Relaxed structures: bilayer V2O5

The layers stand free in vacuum.

One layer alone (10 O and 4 V atoms), relaxed in r2SCAN+rVV10:
14
Lattice="3.5401 0 0 0 11.3641 0 0 0 22.68" pbc="T T F"
O 1.77 4.006 11.408
O 1.77 7.358 11.408
V 1.77 3.984 12.967
V 1.77 7.38 12.967
O 0 0 13.52
O 1.77 2.055 13.543
O 0 3.627 13.489
O 1.77 5.682 13.506
O 0 7.737 13.489
O 1.77 9.309 13.543
V 0 1.697 14.063
V 0 9.668 14.063
O 0 1.67 15.622
O 0 9.694 15.622
